Relaxed crystal structures

Ba2CaMoO6 (I4/m), relaxed in PBEsol:
{"group": "I4/m", "cell": {"a": 5.866, "c": 8.399}, "sites": [["Ba", "4d", 0, 0.5, 0.25], ["Ca", "2b", 0, 0, 0.5], ["Mo", "2a", 0, 0, 0], ["O", "4e", 0, 0, 0.229], ["O", "8h", 0.1909, 0.2657, 0]]}

Ba3MoO6 (I4/m), relaxed in r2SCAN:
{"group": "I4/m", "cell": {"a": 6.123, "c": 8.955}, "sites": [["Ba", "4d", 0, 0.5, 0.25], ["Ba", "2b", 0, 0, 0.5], ["Mo", "2a", 0, 0, 0], ["O", "4e", 0, 0, 0.2165], ["O", "8h", 0.137, 0.2826, 0]]}
